Relaxed structures: amorphous In69Zn19Ga12 oxide

A learned potential made each cell by melting and quenching, and DFT then relaxed it at 0 K.

A cell of the glass, with its volume free (Ga5In29O59Zn8), relaxed in r2SCAN+rVV10:
101
Lattice="10.9671 0 0 0 10.9671 0 0 0 10.9671" pbc="T T T"
O 4.653 6.033 0.077
O 7.964 5.272 0.236
O 6.018 8.565 0.232
Zn 1.195 0.294 0.323
O 10.768 1.601 0.533
O 8.18 10.225 0.53
O 10.084 7.19 0.673
O 2.819 1.048 1.091
O 0.333 9.761 1.127
O 5.685 3.546 1.202
In 1.07 7.809 1.248
Ga 7.453 4.052 1.511
O 3.115 8.462 1.501
O 5.737 0.26 1.645
O 8.337 2.444 1.612
O 2.895 4.548 1.832
Zn 4.786 5.205 1.833
In 3.776 10.406 1.982
O 10.402 4.823 2.097
In 6.904 9.401 2.089
In 10.339 2.672 2.282
In 2.987 2.554 2.411
O 7.414 7.525 2.609
In 9.269 6.567 2.682
Zn 6.263 1.753 2.91
O 7.695 4.941 3.069
O 1.457 6.863 3.053
O 1.167 2.822 3.33
Zn 1.265 4.917 3.26
O 4.96 9.085 3.311
In 0.281 10.142 3.277
O 10.069 8.47 3.437
O 4.793 6.048 3.546
In 3.385 7.616 3.458
O 2.325 10.364 3.594
O 10.247 0.955 3.729
O 4.597 2.541 3.665
O 7.224 10.299 4.058
O 7.59 2.226 4.25
In 6.701 6.648 4.37
In 4.426 4.255 4.85
In 8.311 4.085 4.916
O 2.411 4.78 4.9
O 8.793 6.407 4.925
Ga 5.714 9.637 4.893
In 8.54 0.556 4.989
O 10.437 3.989 5.161
In 0.459 2.175 5.291
O 6.352 4.887 5.491
O 3.099 8.091 5.472
In 10.003 8.054 5.471
O 0.391 9.81 5.727
In 2.512 10.242 5.729
Zn 2.113 6.352 5.882
O 6.075 8.091 5.881
O 4.678 10.78 5.859
O 2.101 1.341 6.168
O 9.81 1.247 6.502
O 0.309 6.766 6.525
O 8.763 9.406 6.565
O 4.326 3.89 6.911
O 6.713 1.918 7.007
O 8.484 3.992 7.09
Zn 6.425 3.947 7.199
In 10.421 4.831 7.157
Zn 3.995 8.047 7.246
Ga 5.463 0.648 7.326
In 2.767 2.75 7.632
In 10.434 10.431 7.584
In 7.14 8.549 7.657
O 2.785 6.426 7.777
O 2.694 9.523 7.791
O 0.758 3.25 7.893
In 8.513 2.069 8.038
Zn 4.344 5.396 8.3
O 6.167 10.235 8.328
O 4.103 1.268 8.434
In 1.018 7.33 8.532
O 5.22 7.448 8.646
O 10.526 5.887 8.934
O 6.12 4.719 8.981
Ga 2.93 10.884 9.003
O 9.165 0.274 9.051
O 0.012 9.048 9.067
O 8.103 7.749 9.283
O 1.362 0.895 9.36
O 3.505 3.734 9.506
Ga 0.361 2.554 9.684
O 9.472 3.009 9.675
O 6.766 1.573 10.015
In 5.391 3.092 10.118
In 6.634 6.526 10.163
O 2.024 7.052 10.437
O 3.882 10.131 10.397
In 6.061 10.567 10.406
In 9.446 8.89 10.481
In 4.037 8.02 10.565
O 0.824 3.988 10.775
In 2.576 5.034 10.802
In 10.001 5.126 10.762
In 8.751 1.242 10.912

A cell of the glass, with its volume free (Ga5In29O59Zn8), relaxed in r2SCAN+rVV10:
101
Lattice="10.9123 0 0 0 10.9123 0 0 0 10.9123" pbc="T T T"
O 3.93 2.7 0.069
In 2.664 7.127 0.083
O 0.45 0.55 0.21
O 1.253 3.462 0.189
In 5.191 0.971 0.448
In 10.484 7.82 0.356
O 9.069 3.624 0.525
O 4.059 5.51 0.488
Zn 8.138 5.477 0.464
O 0.839 6.179 0.743
In 2.212 10.262 1.061
O 8.284 10.161 1.158
Zn 7.4 2.964 1.54
Zn 10.707 3.112 1.467
In 2.834 3.9 1.563
O 6.787 4.85 1.944
O 6.25 8.008 1.901
O 4.148 10.647 1.877
O 2.78 8.259 1.956
In 10.094 10.897 1.962
O 8.989 6.378 2.099
O 6.152 1.667 2.231
In 5.182 6.184 2.213
O 10.354 8.728 2.207
O 2.68 2.074 2.541
Zn 10.841 5.818 2.491
In 8.166 8.535 2.623
O 10.272 1.855 2.808
O 1.023 4.212 2.869
O 1.169 10.656 2.906
O 3.95 4.723 3.134
In 4.652 8.966 3.074
In 4.118 1.046 3.567
In 1.368 8.662 3.607
In 7.922 5.268 3.736
O 8.659 10.508 3.771
In 1.121 1.795 3.898
O 8.089 3.05 3.971
O 0.731 6.707 4.04
In 7.129 1.188 4.086
O 4.863 7.152 4.105
O 5.609 10.524 4.207
Ga 4.885 4.121 4.58
O 8.192 7.63 4.586
O 3.089 9.17 4.746
In 1.662 4.916 4.791
O 5.188 2.32 4.859
O 9.58 5.169 4.995
O 2.594 1.108 5.249
O 6.358 5.032 5.163
O 0.124 9.089 5.32
Ga 9.661 10.252 5.291
O 0.562 3.169 5.556
In 10.139 7.093 5.551
In 9.323 3.188 5.658
O 3.402 4.076 5.735
In 3.96 7.61 5.964
O 9.814 1.04 6.154
Ga 7.351 8.124 6.197
Zn 5.607 10.525 6.16
O 6.969 0.977 6.254
O 2.218 6.326 6.335
Zn 2.435 10.367 6.302
In 3.945 2.206 6.719
O 5.696 8.682 6.678
O 8.545 9.551 6.7
In 6.679 4.868 7.243
O 7.913 6.636 7.185
O 4.176 0.256 7.278
Ga 8.355 0.495 7.265
Zn 0.685 2.302 7.316
O 8.167 3.408 7.446
O 4.88 6.269 7.54
O 2.776 8.84 7.542
O 10.527 7.193 7.582
In 3.213 4.97 7.725
Zn 1.466 7.495 7.851
O 5.068 3.635 8.015
O 1.255 0.586 8.092
O 2.441 3.017 8.115
Ga 8.972 7.374 8.623
O 10.605 3.245 8.807
In 4.04 9.902 8.931
O 8.851 0.652 9.023
O 2.003 6.013 9.153
In 5.704 7.12 9.268
O 7.38 8.198 9.254
In 0.174 10.363 9.344
In 8.634 2.788 9.447
O 9.665 8.957 9.67
O 6.753 5.374 9.781
O 5.838 10.677 9.809
In 2.032 1.935 9.893
In 0.317 4.936 9.866
In 5.32 3.924 10.127
O 9.508 6.238 10.056
O 4.218 8.179 10.097
In 7.747 10.024 10.12
O 3.164 0.252 10.322
O 6.798 2.474 10.52
O 1.338 8.832 10.488

A cell of the glass, with its volume free (Ga5In29O59Zn8), relaxed in r2SCAN+rVV10:
101
Lattice="10.8979 0 0 0 10.8979 0 0 0 10.8979" pbc="T T T"
In 8.978 2.347 0.176
O 1.817 5.89 0.179
In 5.845 10.367 0.418
O 1.546 0.198 0.485
O 2.141 3.241 0.614
O 4.993 1.268 0.917
In 8.43 5.518 1.02
O 7.181 8.921 1.058
Zn 9.048 9.964 1.18
O 7.36 3.656 1.267
In 3.346 4.82 1.327
O 4.101 6.865 1.256
In 0.387 7.197 1.352
Zn 5.949 7.268 1.488
O 8.528 0.812 1.551
In 2.787 9.871 1.723
In 1.234 1.803 1.768
O 10.347 2.909 1.877
O 9.997 8.744 2.261
O 4.798 9.809 2.422
O 9.963 6.061 2.515
O 7.185 6.243 2.653
O 4.619 3.728 2.829
O 1.696 8.347 2.767
O 2.834 0.831 2.871
In 4.839 1.213 3.06
O 2.075 5.387 3.071
O 0.166 0.437 3.212
In 9.184 1.705 3.299
In 6.755 4.012 3.373
In 0.002 4.462 3.438
In 8.541 7.724 3.531
Ga 0.333 9.513 3.589
O 6.671 1.829 3.757
O 1.314 2.921 3.917
O 8.859 3.76 3.951
Ga 5.296 9.028 4.037
O 7.131 9.164 4.086
In 3.165 3.8 4.344
In 2.618 7.056 4.264
O 4.628 7.408 4.502
In 1.706 1.032 4.752
O 10.022 8.882 4.826
O 1.828 9.844 4.907
O 5.018 10.64 5.01
In 7.081 0.185 5.189
O 8.984 0.914 5.172
O 3.502 2.033 5.433
O 6.558 4.611 5.44
Zn 8.818 4.859 5.549
O 10.881 5.36 5.453
O 8.465 6.814 5.508
O 3.204 5.329 5.673
Zn 10.499 7.291 5.898
Zn 5.087 5.899 5.992
O 1.737 7.394 6.16
In 9.795 10.367 6.444
O 0.663 0.893 6.545
In 4.407 0.792 6.807
Ga 7.579 7.859 6.761
O 7.713 9.696 6.804
In 1.782 9.356 6.906
O 6.431 1.358 7.001
In 1.5 5.425 6.972
In 6.722 3.401 7.179
O 9.07 3.784 7.21
O 5.832 7.331 7.227
O 10.609 8.627 7.353
O 4.843 4.425 7.627
O 3.777 9.812 7.616
In 10.574 2.339 7.659
O 9.318 0.682 8.096
O 1.597 3.675 8.181
O 8.37 7.181 8.305
Ga 4.95 8.592 8.337
Zn 7.44 0.257 8.446
O 0.214 5.987 8.593
O 3.924 1.529 8.74
Zn 3.514 3.408 8.655
In 9.039 5.279 8.756
O 1.256 10.118 8.768
O 7.14 4.236 9.07
O 3.997 7.18 9.136
In 5.533 5.658 9.225
In 10.876 8.072 9.331
O 6.303 9.539 9.268
Zn 10.637 0.167 9.596
In 2.83 0.106 9.73
O 10.77 2.124 9.819
O 7.265 1.393 10.063
In 7.881 8.205 10.07
In 0.831 4.208 10.188
O 9.507 9.613 10.17
O 4.461 4.226 10.406
O 9.61 4.349 10.539
O 6.78 6.479 10.704
Ga 3.067 7.48 10.712
In 5.944 2.82 10.787
O 9.604 7.01 10.803
O 1.44 8.385 10.843
O 3.897 9.486 10.769

A cell of the glass, with its volume free (Ga5In29O59Zn8), relaxed in r2SCAN+rVV10:
101
Lattice="10.8657 0 0 0 10.8657 0 0 0 10.8657" pbc="T T T"
O 4.552 7.515 0.119
O 1.563 10.662 0.133
In 8.838 3.748 0.205
Zn 1.741 3.189 0.488
O 9.897 7.629 0.483
O 5.812 1.331 0.894
O 10.836 2.593 0.888
Zn 3.372 5.964 0.949
O 9.75 10.278 0.872
In 0.785 8.85 0.961
O 7.034 9.537 0.99
Zn 3.251 0.2 1.128
O 1.502 6.708 1.151
O 6.935 6.548 1.309
O 8.291 2.367 1.624
O 2.511 4.284 1.903
O 9.77 5.025 1.87
In 5.472 8.226 1.89
O 5.414 3.639 2.128
In 8.802 6.851 2.211
O 4.328 9.949 2.235
O 2.397 1.384 2.46
In 8.566 10.309 2.543
Zn 6.24 5.276 2.613
O 4.525 6.335 2.644
In 0.88 5.371 2.655
In 6.651 2.119 2.829
In 9.973 2.676 2.846
O 0.933 9.234 3.005
In 3.624 2.895 3.081
O 8.933 8.498 3.504
O 9.99 0.711 3.679
In 1.283 0.251 3.79
O 7.181 0.367 3.781
O 7.7 5.772 3.932
O 6.101 8.664 3.852
O 0.245 3.963 4.086
Ga 3.627 5.936 4.185
O 1.877 6.431 4.168
In 4.98 10.412 4.179
O 4.945 1.723 4.346
O 8.357 3.083 4.299
O 3.478 4.168 4.687
In 1.346 8.293 4.836
O 2.939 9.803 4.92
In 6.592 7.112 5.043
In 9.308 4.775 5.236
In 8.46 1.281 5.335
O 1.37 1.521 5.385
O 4.647 6.73 5.467
O 10.276 6.855 5.458
In 9.191 8.756 5.611
In 1.801 3.554 5.762
O 0.143 9.748 6.123
O 8.049 10.361 6.444
O 5.056 10.556 6.426
In 4.962 1.811 6.608
O 0.078 4.363 6.696
O 7.602 7.785 6.693
Ga 3.418 9.555 6.742
O 2.152 7.906 6.813
O 9.885 1.626 6.896
Zn 0.815 6.22 6.889
Ga 0.744 0.798 6.963
O 7.059 2.146 6.961
O 3.055 2.469 7.128
O 8.205 4.653 7.105
O 2.545 5.219 7.315
In 4.061 6.572 7.414
Zn 6.422 9.372 7.52
O 2.174 10.519 7.784
O 4.528 8.523 7.984
Ga 6.722 3.88 8.052
O 5.836 5.636 8.056
In 8.536 6.407 8.137
In 8.398 0.748 8.188
In 0.67 8.97 8.178
O 10.521 7.123 8.266
In 10.501 3.394 8.467
O 5.197 2.876 8.572
O 0.886 1.651 8.737
In 3.147 3.785 8.791
O 9.916 10.132 9.02
O 7.016 10.4 9.219
Zn 2.665 0.725 9.387
O 7.483 7.539 9.467
O 9.112 2.156 9.589
O 9.582 5.036 9.601
O 1.29 4.367 9.724
O 1.664 8.135 9.84
Zn 3.559 8.669 9.807
O 6.994 4.175 10.071
In 6.027 6.187 10.174
In 0.4 6.264 10.179
O 4.199 10.458 10.21
O 4.236 4.912 10.378
In 8.57 9.051 10.356
In 10.651 0.865 10.51
O 3.215 2.289 10.454
In 5.249 3.052 10.779
Ga 5.954 10.674 10.762

A cell of the glass, with its volume free (Ga5In29O59Zn8), relaxed in r2SCAN+rVV10:
101
Lattice="10.9403 0 0 0 10.9403 0 0 0 10.9403" pbc="T T T"
O 2.432 3.943 0.089
O 7.789 0.701 0.325
Zn 0.926 2.263 0.344
In 10.245 5.064 0.331
In 3.496 10.716 0.26
Zn 1.488 7.847 0.411
O 5.474 10.183 0.531
O 6.025 4.644 0.745
In 9.778 10.312 0.725
O 4.543 1.912 0.758
O 5.783 7.551 0.852
O 9.027 3.568 1.082
In 7.868 7.578 1.105
O 2.021 0.783 1.299
O 2.996 6.619 1.477
Ga 2.009 4.99 1.659
In 6.159 0.913 1.785
O 1.074 3.297 2.038
O 0.319 5.798 2.009
In 4.919 5.849 2.124
O 9.204 8.802 2.097
O 1.008 8.693 2.2
Ga 5.356 8.965 2.173
In 7.579 4.158 2.341
In 3.13 2.293 2.4
O 3.661 9.668 2.479
O 10.249 0.529 2.688
O 8.215 6.214 2.732
O 3.466 4.368 2.777
O 6.637 10.086 2.938
In 10.415 7.412 2.994
Zn 2.719 8.007 2.993
In 1.239 10.689 2.969
O 7.182 2.21 3.077
O 5.349 7.47 3.415
O 4.697 1.362 3.479
O 6.102 4.669 3.747
In 8.699 1.026 3.892
In 0.326 3.015 3.898
O 1.939 1.646 4.091
O 9.371 2.952 4.605
Zn 3.124 5.139 4.583
In 6.878 6.509 4.557
O 2.479 6.936 4.569
Zn 3.822 10.899 4.583
O 2.046 9.913 4.716
In 5.636 2.709 4.821
Zn 6.501 9.774 4.844
O 10.358 7.039 4.958
O 1.426 4.24 5.151
O 7.547 0.385 5.427
O 7.685 8.317 5.415
O 4.17 4.013 5.752
O 4.779 9.579 5.803
O 10.203 9.967 6.019
In 3.361 7.961 6.14
O 4.231 1.267 6.17
In 2.602 2.575 6.212
Ga 9.476 8.194 6.175
Ga 1.072 10.374 6.225
In 8.666 4.047 6.34
In 0.645 5.903 6.277
O 7.805 5.896 6.329
O 5.139 6.794 6.315
O 6.92 2.982 6.43
O 1.012 1.207 6.708
In 8.593 0.01 7.149
O 10.449 4.35 7.205
O 2.485 6.213 7.314
O 2.261 9.392 7.312
In 6.765 7.666 7.385
In 4.56 5.172 7.547
O 10.51 7.331 7.488
In 4.433 10.731 7.659
O 8.412 8.961 7.872
O 9.211 1.67 8.13
In 0.171 2.537 8.103
O 2.087 3.389 8.088
Ga 6.527 2.474 8.157
O 6.503 0.607 8.267
O 4.93 3.305 8.538
O 5.485 9.026 8.652
O 6.194 6.35 8.887
O 3.115 0.279 9.216
In 1.824 5.113 9.199
Zn 1.766 9.699 9.16
In 9.841 7.831 9.349
O 7.567 3.425 9.354
O 3.846 5.62 9.587
In 6.846 10.224 9.888
O 10.858 3.532 9.976
Zn 7.169 5.166 10.011
In 4.658 7.513 9.972
O 0.589 6.436 10.208
In 8.948 2.233 10.345
O 0.236 9.189 10.254
In 4.455 3.654 10.515
O 8.712 6.307 10.538
O 3.016 8.707 10.453
O 8.378 9.006 10.525
O 10.579 0.965 10.634

A cell of the glass, with its volume free (Ga5In29O59Zn8), relaxed in r2SCAN+rVV10:
101
Lattice="10.9037 0 0 0 10.9037 0 0 0 10.9037" pbc="T T T"
Zn 9.852 6.286 0.2
O 0.74 7.244 0.282
O 3.657 7.801 0.255
Zn 0.184 0.325 0.36
O 1.82 10.013 0.623
In 6.33 0.887 0.731
Zn 9.152 3.376 0.717
O 0.049 4.021 0.683
Ga 2.405 6.52 1.024
O 8.337 5.22 1.12
Ga 4.035 3.224 1.248
O 5.896 3.627 1.222
Ga 4.864 8.835 1.194
In 6.126 5.788 1.284
In 8.14 8.799 1.285
O 1.264 1.669 1.359
O 9.854 10.221 1.433
O 8.054 2.053 1.577
O 3.901 5.416 1.571
O 4.606 1.437 1.82
O 6.298 7.81 1.755
In 0.451 8.679 1.913
In 2.822 0.394 2.086
O 9.555 7.538 2.094
O 7.085 10.395 2.108
In 0.849 3.349 2.623
O 2.936 3.304 2.736
O 1.856 7.357 2.723
O 4.132 9.633 2.687
In 8.707 0.662 2.964
In 9.016 5.744 3.106
In 6.697 3.267 3.222
O 0.094 5.136 3.331
O 6.063 5.45 3.322
O 1.425 10.249 3.403
Zn 5.676 10.56 3.669
In 3.926 4.941 3.754
O 10.616 2.012 3.913
Zn 2.863 8.622 3.852
O 8.458 3.915 3.957
O 6.966 1.347 4.155
O 3.946 7.017 4.442
In 6.121 7.287 4.427
Ga 0.315 0.355 4.481
O 9.523 10.445 4.518
O 8.138 6.845 4.629
O 6.545 9.258 4.824
O 4.319 0.481 4.867
O 5.338 3.676 4.991
O 2.324 4.461 5.02
In 0.87 5.958 5.053
Zn 9.588 3.167 5.264
O 10.719 7.684 5.63
In 5.664 1.721 5.806
O 2.569 9.029 5.892
In 8.099 9.844 6.031
O 1.074 0.437 6.208
O 10.209 4.871 6.167
In 9.04 6.631 6.432
In 3.162 0.115 6.492
O 5.612 6.728 6.463
In 3.61 7.304 6.563
In 0.577 9.225 6.711
In 6.039 4.748 6.76
O 3.513 2.159 7.037
In 2.467 4.044 7.028
O 1.86 6.136 7.02
O 9.339 2.343 7.06
O 6.696 0.147 7.164
O 9.741 10.422 7.322
O 6.376 2.815 7.454
O 8.259 8.212 7.596
Zn 0.001 1.294 7.7
O 7.807 5.475 7.782
O 4.29 4.649 8.075
O 0.913 3.385 8.246
In 9.775 4.181 8.178
In 7.873 1.532 8.429
O 3.877 10.634 8.44
O 3.107 7.79 8.554
In 4.522 2.519 8.785
O 0.624 8.874 8.798
In 5.912 9.941 8.855
In 1.181 6.725 9.042
Ga 7.376 6.951 8.96
O 5.803 7.905 9.039
O 10.156 5.994 9.092
In 9.417 9.322 9.101
In 4.309 6.323 9.539
O 0.347 1.118 9.575
O 8.645 3.156 9.675
O 7.856 10.653 9.702
In 2.772 9.44 9.81
O 6.177 1.936 9.863
O 6.258 5.59 10.067
O 2.457 5.492 10.21
In 1.284 2.935 10.295
Zn 6.9 3.775 10.283
O 8.492 7.818 10.317
O 3.356 2.778 10.474
O 5.116 10.162 10.834
